Relaxed structures from a DFT study of an adlayer of atomic P on Rh(111)

They can include metastable forms and reference structures, such as a clean host or a free molecule. Learned potentials proposed many of the starting structures, and made any amorphous part.

A slab (PRh64), relaxed in rev-vdW-DF2 with the first 32 atoms held:
65
Lattice="10.7803 0 0 -5.3901 9.336 0 0 0 22.5" pbc="T T F"
Rh 0 1.556 6
Rh 2.695 1.556 6
Rh 5.39 1.556 6
Rh 8.085 1.556 6
Rh -1.347 3.89 6
Rh 1.347 3.89 6
Rh 4.043 3.89 6
Rh 6.738 3.89 6
Rh -2.695 6.224 6
Rh 0 6.224 6
Rh 2.695 6.224 6
Rh 5.39 6.224 6
Rh -4.043 8.558 6
Rh -1.348 8.558 6
Rh 1.348 8.558 6
Rh 4.043 8.558 6
Rh 1.347 0.778 8.2
Rh 4.043 0.778 8.2
Rh 6.738 0.778 8.2
Rh 9.433 0.778 8.2
Rh 0 3.112 8.2
Rh 2.695 3.112 8.2
Rh 5.39 3.112 8.2
Rh 8.085 3.112 8.2
Rh -1.347 5.446 8.2
Rh 1.347 5.446 8.2
Rh 4.043 5.446 8.2
Rh 6.738 5.446 8.2
Rh -2.695 7.78 8.2
Rh 0 7.78 8.2
Rh 2.695 7.78 8.2
Rh 5.39 7.78 8.2
Rh 2.69 0.001 10.364
Rh 5.383 0.004 10.366
Rh 8.08 0.008 10.364
Rh 10.776 0.003 10.369
Rh 1.34 2.338 10.364
Rh 4.04 2.338 10.364
Rh 6.743 2.342 10.374
Rh 9.42 2.342 10.367
Rh -0.014 4.675 10.368
Rh 2.69 4.67 10.369
Rh 5.395 4.675 10.369
Rh 8.079 4.671 10.364
Rh -1.352 6.993 10.374
Rh 1.338 7.003 10.364
Rh 4.043 7.002 10.364
Rh 6.734 6.994 10.369
Rh 8.078 1.534 12.532
Rh -0.003 1.551 12.536
Rh 2.688 1.56 12.528
Rh 5.376 1.554 12.534
Rh 1.35 3.895 12.536
Rh 4.027 3.89 12.534
Rh 0.016 6.242 12.532
Rh 2.685 6.228 12.529
Rh 5.352 6.246 12.53
Rh -4.051 8.572 12.534
Rh -1.353 8.571 12.534
Rh 1.342 8.561 12.527
Rh 4.034 8.565 12.529
Rh -1.286 3.854 12.608
Rh 6.666 3.86 12.611
Rh -2.705 6.301 12.611
P -2.695 4.668 14.158

A slab (PRh64), relaxed in rev-vdW-DF2 with the first 32 atoms held:
65
Lattice="10.7803 0 0 -5.3901 9.336 0 0 0 22.5" pbc="T T F"
Rh 0 1.556 6
Rh 2.695 1.556 6
Rh 5.39 1.556 6
Rh 8.085 1.556 6
Rh -1.347 3.89 6
Rh 1.347 3.89 6
Rh 4.043 3.89 6
Rh 6.738 3.89 6
Rh -2.695 6.224 6
Rh 0 6.224 6
Rh 2.695 6.224 6
Rh 5.39 6.224 6
Rh -4.043 8.558 6
Rh -1.348 8.558 6
Rh 1.348 8.558 6
Rh 4.043 8.558 6
Rh 1.347 0.778 8.2
Rh 4.043 0.778 8.2
Rh 6.738 0.778 8.2
Rh 9.433 0.778 8.2
Rh 0 3.112 8.2
Rh 2.695 3.112 8.2
Rh 5.39 3.112 8.2
Rh 8.085 3.112 8.2
Rh -1.347 5.446 8.2
Rh 1.347 5.446 8.2
Rh 4.043 5.446 8.2
Rh 6.738 5.446 8.2
Rh -2.695 7.78 8.2
Rh 0 7.78 8.2
Rh 2.695 7.78 8.2
Rh 5.39 7.78 8.2
Rh 2.695 0.006 10.352
Rh 5.385 0.005 10.368
Rh 8.073 0.007 10.351
Rh 1.34 2.332 10.367
Rh 4.038 2.336 10.367
Rh 6.731 2.336 10.368
Rh 9.43 2.331 10.367
Rh -0.008 4.672 10.362
Rh 2.693 4.676 10.367
Rh 5.384 4.665 10.352
Rh 8.074 4.675 10.367
Rh -1.359 7.008 10.367
Rh 1.348 7.005 10.367
Rh 4.045 7.01 10.38
Rh 6.724 7.01 10.378
Rh 5.384 9.329 10.38
Rh -0.009 1.597 12.539
Rh 2.685 1.556 12.526
Rh 5.382 1.561 12.533
Rh 8.08 1.559 12.527
Rh -1.357 3.892 12.527
Rh 1.345 3.892 12.528
Rh 4.039 3.898 12.526
Rh 6.727 3.897 12.529
Rh -2.669 6.209 12.538
Rh -0.007 6.231 12.527
Rh 2.655 6.212 12.539
Rh -1.359 8.564 12.529
Rh 1.343 8.562 12.527
Rh 5.388 6.198 12.624
Rh -4.021 8.573 12.625
Rh 4.002 8.582 12.629
P 5.372 7.79 14.228

A slab (P4Rh64), relaxed in rev-vdW-DF2 with the first 32 atoms held:
68
Lattice="10.7803 0 0 -5.3901 9.336 0 0 0 22.5" pbc="T T F"
Rh 0 1.556 6
Rh 2.695 1.556 6
Rh 5.39 1.556 6
Rh 8.085 1.556 6
Rh -1.347 3.89 6
Rh 1.347 3.89 6
Rh 4.043 3.89 6
Rh 6.738 3.89 6
Rh -2.695 6.224 6
Rh 0 6.224 6
Rh 2.695 6.224 6
Rh 5.39 6.224 6
Rh -4.043 8.558 6
Rh -1.348 8.558 6
Rh 1.348 8.558 6
Rh 4.043 8.558 6
Rh 1.347 0.778 8.2
Rh 4.043 0.778 8.2
Rh 6.738 0.778 8.2
Rh 9.433 0.778 8.2
Rh 0 3.112 8.2
Rh 2.695 3.112 8.2
Rh 5.39 3.112 8.2
Rh 8.085 3.112 8.2
Rh -1.347 5.446 8.2
Rh 1.347 5.446 8.2
Rh 4.043 5.446 8.2
Rh 6.738 5.446 8.2
Rh -2.695 7.78 8.2
Rh 0 7.78 8.2
Rh 2.695 7.78 8.2
Rh 5.39 7.78 8.2
Rh 2.694 0.014 10.369
Rh 5.386 0.003 10.365
Rh 8.084 0.014 10.369
Rh 10.776 0.003 10.365
Rh 1.36 2.327 10.376
Rh 4.03 2.329 10.369
Rh 6.75 2.327 10.375
Rh 9.42 2.329 10.369
Rh -0.001 4.682 10.369
Rh 2.691 4.671 10.365
Rh 5.389 4.682 10.369
Rh 8.081 4.671 10.365
Rh -1.335 6.995 10.375
Rh 1.335 6.997 10.369
Rh 4.055 6.995 10.376
Rh 6.726 6.997 10.369
Rh 2.685 1.562 12.523
Rh 8.075 1.562 12.523
Rh -0.01 6.23 12.523
Rh 5.38 6.23 12.523
Rh -0.008 1.607 12.614
Rh 5.382 1.607 12.614
Rh -1.313 3.871 12.611
Rh 1.3 3.872 12.614
Rh 4.077 3.871 12.611
Rh 6.69 3.872 12.614
Rh -2.702 6.275 12.614
Rh 2.688 6.275 12.614
Rh -4.007 8.538 12.611
Rh -1.395 8.54 12.614
Rh 1.383 8.538 12.611
Rh 3.995 8.54 12.614
P 5.386 0.004 14.196
P 10.777 0.003 14.196
P 2.69 4.671 14.196
P 8.08 4.671 14.196

A slab (P4Rh64), relaxed in rev-vdW-DF2 with the first 32 atoms held:
68
Lattice="10.7803 0 0 -5.3901 9.336 0 0 0 22.5" pbc="T T F"
Rh 0 1.556 6
Rh 2.695 1.556 6
Rh 5.39 1.556 6
Rh 8.085 1.556 6
Rh -1.347 3.89 6
Rh 1.347 3.89 6
Rh 4.043 3.89 6
Rh 6.738 3.89 6
Rh -2.695 6.224 6
Rh 0 6.224 6
Rh 2.695 6.224 6
Rh 5.39 6.224 6
Rh -4.043 8.558 6
Rh -1.348 8.558 6
Rh 1.348 8.558 6
Rh 4.043 8.558 6
Rh 1.347 0.778 8.2
Rh 4.043 0.778 8.2
Rh 6.738 0.778 8.2
Rh 9.433 0.778 8.2
Rh 0 3.112 8.2
Rh 2.695 3.112 8.2
Rh 5.39 3.112 8.2
Rh 8.085 3.112 8.2
Rh -1.347 5.446 8.2
Rh 1.347 5.446 8.2
Rh 4.043 5.446 8.2
Rh 6.738 5.446 8.2
Rh -2.695 7.78 8.2
Rh 0 7.78 8.2
Rh 2.695 7.78 8.2
Rh 5.39 7.78 8.2
Rh 5.388 0.006 10.369
Rh 8.082 0.001 10.356
Rh 10.775 -0.001 10.369
Rh -1.333 2.325 10.383
Rh 1.345 2.339 10.369
Rh 4.04 2.336 10.357
Rh 6.732 2.333 10.369
Rh -2.698 4.673 10.369
Rh -0.002 4.669 10.356
Rh 2.69 4.668 10.369
Rh 5.405 4.66 10.384
Rh -1.353 7.002 10.369
Rh 1.362 6.994 10.384
Rh 4.04 7.007 10.369
Rh 6.735 7.004 10.357
Rh -2.68 9.327 10.384
Rh 0.004 1.553 12.538
Rh 6.743 3.887 12.537
Rh 2.7 6.222 12.538
Rh -1.343 8.556 12.537
Rh 2.637 1.541 12.613
Rh 5.406 1.547 12.609
Rh 8.069 1.615 12.613
Rh -1.407 3.875 12.612
Rh 1.363 3.881 12.608
Rh 4.027 3.947 12.614
Rh -2.678 6.215 12.608
Rh 5.331 6.208 12.613
Rh -0.016 6.284 12.613
Rh 1.289 8.543 12.613
Rh 4.06 8.549 12.609
Rh -4.059 8.618 12.612
P 8.068 0.01 14.193
P 4.025 2.343 14.195
P -0.019 4.678 14.193
P 6.72 7.013 14.191

A slab (P4Rh64), relaxed in rev-vdW-DF2 with the first 32 atoms held:
68
Lattice="10.7803 0 0 -5.3901 9.336 0 0 0 22.5" pbc="T T F"
Rh 0 1.556 6
Rh 2.695 1.556 6
Rh 5.39 1.556 6
Rh 8.085 1.556 6
Rh -1.347 3.89 6
Rh 1.347 3.89 6
Rh 4.043 3.89 6
Rh 6.738 3.89 6
Rh -2.695 6.224 6
Rh 0 6.224 6
Rh 2.695 6.224 6
Rh 5.39 6.224 6
Rh -4.043 8.558 6
Rh -1.348 8.558 6
Rh 1.348 8.558 6
Rh 4.043 8.558 6
Rh 1.347 0.778 8.2
Rh 4.043 0.778 8.2
Rh 6.738 0.778 8.2
Rh 9.433 0.778 8.2
Rh 0 3.112 8.2
Rh 2.695 3.112 8.2
Rh 5.39 3.112 8.2
Rh 8.085 3.112 8.2
Rh -1.347 5.446 8.2
Rh 1.347 5.446 8.2
Rh 4.043 5.446 8.2
Rh 6.738 5.446 8.2
Rh -2.695 7.78 8.2
Rh 0 7.78 8.2
Rh 2.695 7.78 8.2
Rh 5.39 7.78 8.2
Rh 5.379 0.006 10.357
Rh 8.085 0.01 10.371
Rh -1.345 2.335 10.363
Rh 1.346 2.341 10.378
Rh 4.027 2.328 10.382
Rh 6.74 2.335 10.375
Rh -0.013 4.67 10.355
Rh 2.692 4.661 10.375
Rh 5.41 4.67 10.357
Rh 8.073 4.665 10.376
Rh -4.042 7.006 10.364
Rh -1.351 7.01 10.375
Rh 1.336 7.002 10.367
Rh 4.045 7.009 10.363
Rh -2.689 9.324 10.365
Rh 5.38 9.333 10.373
Rh 6.699 3.893 12.528
Rh 0.005 6.202 12.534
Rh 2.687 6.252 12.534
Rh 4.024 8.549 12.528
Rh 0.012 1.531 12.614
Rh 8.048 1.549 12.61
Rh 2.67 1.558 12.625
Rh 5.401 1.605 12.617
Rh -1.347 3.945 12.611
Rh 1.34 3.923 12.623
Rh 4.055 3.905 12.625
Rh -2.647 6.204 12.611
Rh 5.323 6.199 12.603
Rh -1.383 8.547 12.605
Rh 1.398 8.522 12.601
Rh -4.048 8.621 12.608
P 9.419 2.346 14.199
P 2.686 3.139 14.248
P 6.723 6.994 14.172
P 0.029 9.329 14.182

A slab (P4Rh64), relaxed in rev-vdW-DF2 with the first 32 atoms held:
68
Lattice="10.7803 0 0 -5.3901 9.336 0 0 0 22.5" pbc="T T F"
Rh 0 1.556 6
Rh 2.695 1.556 6
Rh 5.39 1.556 6
Rh 8.085 1.556 6
Rh -1.347 3.89 6
Rh 1.347 3.89 6
Rh 4.043 3.89 6
Rh 6.738 3.89 6
Rh -2.695 6.224 6
Rh 0 6.224 6
Rh 2.695 6.224 6
Rh 5.39 6.224 6
Rh -4.043 8.558 6
Rh -1.348 8.558 6
Rh 1.348 8.558 6
Rh 4.043 8.558 6
Rh 1.347 0.778 8.2
Rh 4.043 0.778 8.2
Rh 6.738 0.778 8.2
Rh 9.433 0.778 8.2
Rh 0 3.112 8.2
Rh 2.695 3.112 8.2
Rh 5.39 3.112 8.2
Rh 8.085 3.112 8.2
Rh -1.347 5.446 8.2
Rh 1.347 5.446 8.2
Rh 4.043 5.446 8.2
Rh 6.738 5.446 8.2
Rh -2.695 7.78 8.2
Rh 0 7.78 8.2
Rh 2.695 7.78 8.2
Rh 5.39 7.78 8.2
Rh 0.005 0.011 10.358
Rh 2.694 0.006 10.361
Rh 5.384 0.011 10.372
Rh 8.073 0.004 10.366
Rh -1.343 2.346 10.364
Rh 1.338 2.331 10.37
Rh 4.055 2.333 10.373
Rh 6.727 2.342 10.366
Rh -0.005 4.667 10.365
Rh 2.694 4.672 10.369
Rh 5.384 4.661 10.373
Rh 8.075 4.668 10.393
Rh -4.023 6.994 10.369
Rh -1.364 6.994 10.37
Rh 1.347 6.996 10.369
Rh 4.037 6.995 10.362
Rh -0.018 1.548 12.527
Rh -2.71 6.229 12.526
Rh 2.686 6.252 12.527
Rh 1.351 8.54 12.537
Rh 4.039 8.562 12.528
Rh 5.365 1.527 12.601
Rh 8.148 1.517 12.591
Rh 2.688 1.608 12.612
Rh -1.378 3.876 12.614
Rh 1.377 3.871 12.609
Rh 3.982 3.885 12.614
Rh -0.002 6.276 12.614
Rh 5.373 6.297 12.593
Rh -4.1 8.545 12.607
Rh -1.3 8.532 12.61
Rh 6.743 3.902 12.747
P 6.785 2.126 14.238
P 0.004 4.684 14.201
P 5.223 4.817 14.244
P -2.697 9.324 14.184

A slab (P6Rh64), relaxed in rev-vdW-DF2 with the first 32 atoms held:
70
Lattice="10.7803 0 0 -5.3901 9.336 0 0 0 22.5" pbc="T T F"
Rh 0 1.556 6
Rh 2.695 1.556 6
Rh 5.39 1.556 6
Rh 8.085 1.556 6
Rh -1.347 3.89 6
Rh 1.347 3.89 6
Rh 4.043 3.89 6
Rh 6.738 3.89 6
Rh -2.695 6.224 6
Rh 0 6.224 6
Rh 2.695 6.224 6
Rh 5.39 6.224 6
Rh -4.043 8.558 6
Rh -1.348 8.558 6
Rh 1.348 8.558 6
Rh 4.043 8.558 6
Rh 1.347 0.778 8.2
Rh 4.043 0.778 8.2
Rh 6.738 0.778 8.2
Rh 9.433 0.778 8.2
Rh 0 3.112 8.2
Rh 2.695 3.112 8.2
Rh 5.39 3.112 8.2
Rh 8.085 3.112 8.2
Rh -1.347 5.446 8.2
Rh 1.347 5.446 8.2
Rh 4.043 5.446 8.2
Rh 6.738 5.446 8.2
Rh -2.695 7.78 8.2
Rh 0 7.78 8.2
Rh 2.695 7.78 8.2
Rh 5.39 7.78 8.2
Rh 0.001 0.005 10.365
Rh 2.693 0.006 10.366
Rh 8.086 0.001 10.374
Rh -1.345 2.34 10.368
Rh 1.341 2.326 10.367
Rh 4.053 2.334 10.37
Rh 6.733 2.335 10.363
Rh 0.006 4.667 10.372
Rh 2.693 4.676 10.364
Rh 5.383 4.665 10.367
Rh 8.072 4.678 10.382
Rh -4.028 7.008 10.383
Rh -1.348 6.987 10.378
Rh 1.349 6.997 10.365
Rh 4.045 6.998 10.371
Rh -0.006 9.335 10.372
Rh -2.702 6.228 12.534
Rh 5.362 1.535 12.604
Rh 8.108 1.546 12.594
Rh -0.016 1.591 12.611
Rh 2.704 1.605 12.607
Rh -1.393 3.882 12.588
Rh 1.373 3.856 12.61
Rh 3.985 3.884 12.617
Rh 2.722 6.221 12.606
Rh 5.395 6.264 12.588
Rh -1.325 8.534 12.592
Rh 4.012 8.545 12.594
Rh 1.34 8.591 12.592
Rh -0.022 6.227 12.746
Rh 6.737 3.905 12.751
Rh -4.035 8.546 12.751
P 2.899 0.094 14.26
P 10.604 0.069 14.261
P 6.759 2.145 14.261
P -0.035 4.451 14.258
P 5.211 4.807 14.259
P 1.493 7.12 14.26

A slab (P6Rh64), relaxed in rev-vdW-DF2 with the first 32 atoms held:
70
Lattice="10.7803 0 0 -5.3901 9.336 0 0 0 22.5" pbc="T T F"
Rh 0 1.556 6
Rh 2.695 1.556 6
Rh 5.39 1.556 6
Rh 8.085 1.556 6
Rh -1.347 3.89 6
Rh 1.347 3.89 6
Rh 4.043 3.89 6
Rh 6.738 3.89 6
Rh -2.695 6.224 6
Rh 0 6.224 6
Rh 2.695 6.224 6
Rh 5.39 6.224 6
Rh -4.043 8.558 6
Rh -1.348 8.558 6
Rh 1.348 8.558 6
Rh 4.043 8.558 6
Rh 1.347 0.778 8.2
Rh 4.043 0.778 8.2
Rh 6.738 0.778 8.2
Rh 9.433 0.778 8.2
Rh 0 3.112 8.2
Rh 2.695 3.112 8.2
Rh 5.39 3.112 8.2
Rh 8.085 3.112 8.2
Rh -1.347 5.446 8.2
Rh 1.347 5.446 8.2
Rh 4.043 5.446 8.2
Rh 6.738 5.446 8.2
Rh -2.695 7.78 8.2
Rh 0 7.78 8.2
Rh 2.695 7.78 8.2
Rh 5.39 7.78 8.2
Rh -1.346 6.995 10.347
Rh 2.694 0.009 10.369
Rh 8.086 0.001 10.351
Rh -1.349 2.338 10.394
Rh 1.328 2.338 10.371
Rh 4.046 2.316 10.373
Rh 6.744 2.334 10.357
Rh 0.01 4.663 10.374
Rh 2.708 4.68 10.369
Rh 5.379 4.663 10.369
Rh 8.077 4.671 10.351
Rh -4.035 7.005 10.351
Rh 1.342 7.008 10.359
Rh 4.044 7.001 10.398
Rh -0.004 9.333 10.398
Rh 5.387 9.33 10.358
Rh -2.701 6.226 12.527
Rh 8.072 1.531 12.595
Rh 2.714 1.582 12.604
Rh -1.362 3.922 12.62
Rh 1.346 3.86 12.599
Rh 4.008 3.905 12.602
Rh 6.76 3.931 12.606
Rh -0.06 6.232 12.607
Rh 5.417 6.214 12.621
Rh -4.023 8.514 12.603
Rh -1.371 8.543 12.617
Rh 1.37 8.568 12.602
Rh 4.019 8.579 12.594
Rh 0.004 1.568 12.73
Rh 5.373 1.557 12.724
Rh 2.694 6.216 12.736
P 3.905 0.708 14.284
P 6.872 2.424 14.253
P -0.011 3.267 14.284
P 4.163 5.378 14.287
P 1.19 7.076 14.258
P 5.396 9.166 14.252

A slab (P6Rh64), relaxed in rev-vdW-DF2 with the first 32 atoms held:
70
Lattice="10.7803 0 0 -5.3901 9.336 0 0 0 22.5" pbc="T T F"
Rh 0 1.556 6
Rh 2.695 1.556 6
Rh 5.39 1.556 6
Rh 8.085 1.556 6
Rh -1.347 3.89 6
Rh 1.347 3.89 6
Rh 4.043 3.89 6
Rh 6.738 3.89 6
Rh -2.695 6.224 6
Rh 0 6.224 6
Rh 2.695 6.224 6
Rh 5.39 6.224 6
Rh -4.043 8.558 6
Rh -1.348 8.558 6
Rh 1.348 8.558 6
Rh 4.043 8.558 6
Rh 1.347 0.778 8.2
Rh 4.043 0.778 8.2
Rh 6.738 0.778 8.2
Rh 9.433 0.778 8.2
Rh 0 3.112 8.2
Rh 2.695 3.112 8.2
Rh 5.39 3.112 8.2
Rh 8.085 3.112 8.2
Rh -1.347 5.446 8.2
Rh 1.347 5.446 8.2
Rh 4.043 5.446 8.2
Rh 6.738 5.446 8.2
Rh -2.695 7.78 8.2
Rh 0 7.78 8.2
Rh 2.695 7.78 8.2
Rh 5.39 7.78 8.2
Rh 0.005 4.672 10.349
Rh -1.34 7.004 10.349
Rh 0.01 0.006 10.385
Rh 2.691 0.003 10.392
Rh 5.378 0.003 10.357
Rh 1.349 2.329 10.391
Rh 4.04 2.33 10.355
Rh 6.741 2.332 10.363
Rh 9.424 2.333 10.359
Rh 2.691 4.659 10.36
Rh 5.391 4.67 10.362
Rh 8.069 4.66 10.369
Rh 1.345 7.002 10.395
Rh 4.037 7.008 10.379
Rh 6.73 6.998 10.358
Rh 2.7 9.328 10.38
Rh 6.705 3.876 12.536
Rh -0.053 6.2 12.525
Rh 2.684 1.555 12.616
Rh 5.378 1.6 12.596
Rh 8.044 1.569 12.597
Rh -1.351 3.938 12.6
Rh 1.309 3.908 12.595
Rh 4.073 3.865 12.594
Rh -2.655 6.207 12.597
Rh 5.383 6.189 12.595
Rh -1.353 8.522 12.605
Rh 4.014 8.544 12.587
Rh -0.02 1.554 12.73
Rh 2.69 6.222 12.731
Rh -4.055 8.552 12.722
Rh 1.337 8.561 12.737
P 5.223 0.109 14.259
P 1.433 0.835 14.328
P 9.254 2.451 14.255
P 2.698 4.472 14.252
P 6.75 6.797 14.252
P 2.8 7.845 14.332

A slab (P6Rh64), relaxed in rev-vdW-DF2 with the first 32 atoms held:
70
Lattice="10.7803 0 0 -5.3901 9.336 0 0 0 22.5" pbc="T T F"
Rh 0 1.556 6
Rh 2.695 1.556 6
Rh 5.39 1.556 6
Rh 8.085 1.556 6
Rh -1.347 3.89 6
Rh 1.347 3.89 6
Rh 4.043 3.89 6
Rh 6.738 3.89 6
Rh -2.695 6.224 6
Rh 0 6.224 6
Rh 2.695 6.224 6
Rh 5.39 6.224 6
Rh -4.043 8.558 6
Rh -1.348 8.558 6
Rh 1.348 8.558 6
Rh 4.043 8.558 6
Rh 1.347 0.778 8.2
Rh 4.043 0.778 8.2
Rh 6.738 0.778 8.2
Rh 9.433 0.778 8.2
Rh 0 3.112 8.2
Rh 2.695 3.112 8.2
Rh 5.39 3.112 8.2
Rh 8.085 3.112 8.2
Rh -1.347 5.446 8.2
Rh 1.347 5.446 8.2
Rh 4.043 5.446 8.2
Rh 6.738 5.446 8.2
Rh -2.695 7.78 8.2
Rh 0 7.78 8.2
Rh 2.695 7.78 8.2
Rh 5.39 7.78 8.2
Rh 0.009 4.686 10.341
Rh -1.34 6.999 10.348
Rh 0.014 0.006 10.371
Rh 2.691 0.001 10.395
Rh 5.381 0.005 10.361
Rh 1.353 2.329 10.377
Rh 4.042 2.333 10.355
Rh 6.745 2.328 10.376
Rh 9.416 2.344 10.358
Rh 2.698 4.658 10.365
Rh 5.382 4.68 10.355
Rh 8.07 4.661 10.378
Rh 1.35 7.001 10.399
Rh 4.04 7.005 10.384
Rh 6.73 6.994 10.358
Rh 2.694 9.317 10.367
Rh -0.056 6.186 12.518
Rh -0.026 1.544 12.615
Rh 2.683 1.55 12.617
Rh 5.36 1.585 12.603
Rh 8.099 1.571 12.604
Rh -1.333 3.89 12.616
Rh 1.29 3.89 12.602
Rh 4.081 3.862 12.595
Rh 6.718 3.867 12.627
Rh -2.656 6.22 12.605
Rh 5.386 6.187 12.594
Rh -1.35 8.515 12.602
Rh 4.014 8.571 12.596
Rh 2.69 6.22 12.727
Rh -4.059 8.559 12.724
Rh 1.336 8.56 12.733
P 2.689 4.471 14.242
P 5.214 0.095 14.261
P 1.312 0.908 14.285
P 8.098 3.113 14.253
P 6.748 6.828 14.252
P 2.798 7.853 14.325

A slab (P8Rh64), relaxed in rev-vdW-DF2 with the first 32 atoms held:
72
Lattice="10.7803 0 0 -5.3901 9.336 0 0 0 22.5" pbc="T T F"
Rh 0 1.556 6
Rh 2.695 1.556 6
Rh 5.39 1.556 6
Rh 8.085 1.556 6
Rh -1.347 3.89 6
Rh 1.347 3.89 6
Rh 4.043 3.89 6
Rh 6.738 3.89 6
Rh -2.695 6.224 6
Rh 0 6.224 6
Rh 2.695 6.224 6
Rh 5.39 6.224 6
Rh -4.043 8.558 6
Rh -1.348 8.558 6
Rh 1.348 8.558 6
Rh 4.043 8.558 6
Rh 1.347 0.778 8.2
Rh 4.043 0.778 8.2
Rh 6.738 0.778 8.2
Rh 9.433 0.778 8.2
Rh 0 3.112 8.2
Rh 2.695 3.112 8.2
Rh 5.39 3.112 8.2
Rh 8.085 3.112 8.2
Rh -1.347 5.446 8.2
Rh 1.347 5.446 8.2
Rh 4.043 5.446 8.2
Rh 6.738 5.446 8.2
Rh -2.695 7.78 8.2
Rh 0 7.78 8.2
Rh 2.695 7.78 8.2
Rh 5.39 7.78 8.2
Rh 0.012 0.007 10.383
Rh 2.692 0.004 10.369
Rh 1.35 2.328 10.37
Rh 4.055 2.341 10.383
Rh 6.735 2.338 10.369
Rh 9.417 2.326 10.358
Rh -2.683 4.675 10.383
Rh -0.003 4.672 10.369
Rh 2.679 4.66 10.358
Rh 5.393 4.661 10.37
Rh -1.345 6.995 10.37
Rh 1.359 7.009 10.383
Rh 4.039 7.006 10.37
Rh 6.721 6.994 10.358
Rh -0.016 9.328 10.358
Rh 2.698 9.329 10.37
Rh 2.676 1.547 12.579
Rh 8.086 1.556 12.574
Rh 1.348 3.891 12.574
Rh 6.718 3.881 12.579
Rh -0.019 6.215 12.579
Rh 5.391 6.224 12.573
Rh 4.024 8.548 12.58
Rh -1.346 8.559 12.574
Rh 0.003 1.552 12.719
Rh 5.391 1.563 12.713
Rh -1.347 3.897 12.713
Rh 4.047 3.886 12.719
Rh -2.691 6.22 12.719
Rh 2.696 6.231 12.714
Rh -4.041 8.566 12.711
Rh 1.351 8.554 12.718
P 1.475 0.854 14.332
P 9.281 2.251 14.314
P 5.518 3.187 14.332
P 2.544 4.584 14.314
P -1.22 5.521 14.332
P 6.586 6.92 14.313
P 2.822 7.857 14.332
P -0.152 9.252 14.313

A slab (P8Rh64), relaxed in rev-vdW-DF2 with the first 32 atoms held:
72
Lattice="10.7803 0 0 -5.3901 9.336 0 0 0 22.5" pbc="T T F"
Rh 0 1.556 6
Rh 2.695 1.556 6
Rh 5.39 1.556 6
Rh 8.085 1.556 6
Rh -1.347 3.89 6
Rh 1.347 3.89 6
Rh 4.043 3.89 6
Rh 6.738 3.89 6
Rh -2.695 6.224 6
Rh 0 6.224 6
Rh 2.695 6.224 6
Rh 5.39 6.224 6
Rh -4.043 8.558 6
Rh -1.348 8.558 6
Rh 1.348 8.558 6
Rh 4.043 8.558 6
Rh 1.347 0.778 8.2
Rh 4.043 0.778 8.2
Rh 6.738 0.778 8.2
Rh 9.433 0.778 8.2
Rh 0 3.112 8.2
Rh 2.695 3.112 8.2
Rh 5.39 3.112 8.2
Rh 8.085 3.112 8.2
Rh -1.347 5.446 8.2
Rh 1.347 5.446 8.2
Rh 4.043 5.446 8.2
Rh 6.738 5.446 8.2
Rh -2.695 7.78 8.2
Rh 0 7.78 8.2
Rh 2.695 7.78 8.2
Rh 5.39 7.78 8.2
Rh 5.388 4.664 10.346
Rh 0.008 0.004 10.377
Rh 2.69 0.003 10.367
Rh 8.084 0.005 10.393
Rh 1.35 2.327 10.377
Rh 4.054 2.336 10.364
Rh 6.74 2.336 10.364
Rh 9.422 2.332 10.369
Rh -2.691 4.66 10.393
Rh -0.003 4.673 10.372
Rh 2.693 4.656 10.355
Rh -1.346 6.995 10.365
Rh 1.361 7.008 10.381
Rh 4.038 7.011 10.374
Rh 6.722 6.992 10.357
Rh -0.008 9.334 10.359
Rh 2.691 1.555 12.582
Rh 1.345 3.885 12.598
Rh 4.054 3.877 12.593
Rh 6.698 3.916 12.567
Rh -0.022 6.212 12.572
Rh 5.381 6.195 12.572
Rh -1.367 8.541 12.566
Rh 4.02 8.544 12.593
Rh 0.015 1.529 12.684
Rh 5.342 1.546 12.676
Rh 8.071 1.56 12.691
Rh -1.33 3.897 12.721
Rh -2.695 6.217 12.72
Rh 2.695 6.214 12.72
Rh 1.343 8.531 12.727
Rh -4.053 8.55 12.705
P 1.493 0.832 14.321
P 6.63 2.525 14.295
P 2.694 4.486 14.27
P -1.213 5.534 14.333
P 6.577 6.899 14.312
P 2.815 7.824 14.335
P -0.185 9.233 14.306
P -1.318 2.287 14.363

A slab (P8Rh64), relaxed in rev-vdW-DF2 with the first 32 atoms held:
72
Lattice="10.7803 0 0 -5.3901 9.336 0 0 0 22.5" pbc="T T F"
Rh 0 1.556 6
Rh 2.695 1.556 6
Rh 5.39 1.556 6
Rh 8.085 1.556 6
Rh -1.347 3.89 6
Rh 1.347 3.89 6
Rh 4.043 3.89 6
Rh 6.738 3.89 6
Rh -2.695 6.224 6
Rh 0 6.224 6
Rh 2.695 6.224 6
Rh 5.39 6.224 6
Rh -4.043 8.558 6
Rh -1.348 8.558 6
Rh 1.348 8.558 6
Rh 4.043 8.558 6
Rh 1.347 0.778 8.2
Rh 4.043 0.778 8.2
Rh 6.738 0.778 8.2
Rh 9.433 0.778 8.2
Rh 0 3.112 8.2
Rh 2.695 3.112 8.2
Rh 5.39 3.112 8.2
Rh 8.085 3.112 8.2
Rh -1.347 5.446 8.2
Rh 1.347 5.446 8.2
Rh 4.043 5.446 8.2
Rh 6.738 5.446 8.2
Rh -2.695 7.78 8.2
Rh 0 7.78 8.2
Rh 2.695 7.78 8.2
Rh 5.39 7.78 8.2
Rh -1.351 7 10.342
Rh 0.011 0.005 10.377
Rh 2.688 0.007 10.373
Rh 8.082 0.005 10.389
Rh -1.351 2.338 10.372
Rh 1.345 2.338 10.397
Rh 4.049 2.331 10.355
Rh 6.736 2.336 10.363
Rh 0.003 4.673 10.367
Rh 2.698 4.657 10.367
Rh 5.388 4.665 10.354
Rh 8.089 4.657 10.379
Rh 1.352 6.995 10.393
Rh 4.038 7.014 10.378
Rh 6.736 6.989 10.352
Rh -0.008 9.334 10.36
Rh 2.689 1.554 12.595
Rh 4.061 3.863 12.569
Rh 6.714 3.927 12.575
Rh -2.683 6.217 12.599
Rh -0.042 6.248 12.567
Rh 5.381 6.196 12.592
Rh -1.371 8.519 12.566
Rh 4.021 8.548 12.589
Rh 0.011 1.518 12.702
Rh 5.333 1.54 12.677
Rh 8.054 1.549 12.673
Rh -1.374 3.889 12.683
Rh 1.345 3.898 12.732
Rh 2.718 6.227 12.733
Rh -4.05 8.54 12.715
Rh 1.342 8.534 12.733
P 1.49 0.81 14.327
P 6.624 2.522 14.293
P 2.881 4.551 14.318
P -0.081 4.87 14.308
P 6.726 6.803 14.268
P 2.825 7.85 14.341
P -0.194 9.218 14.309
P 9.412 2.274 14.355
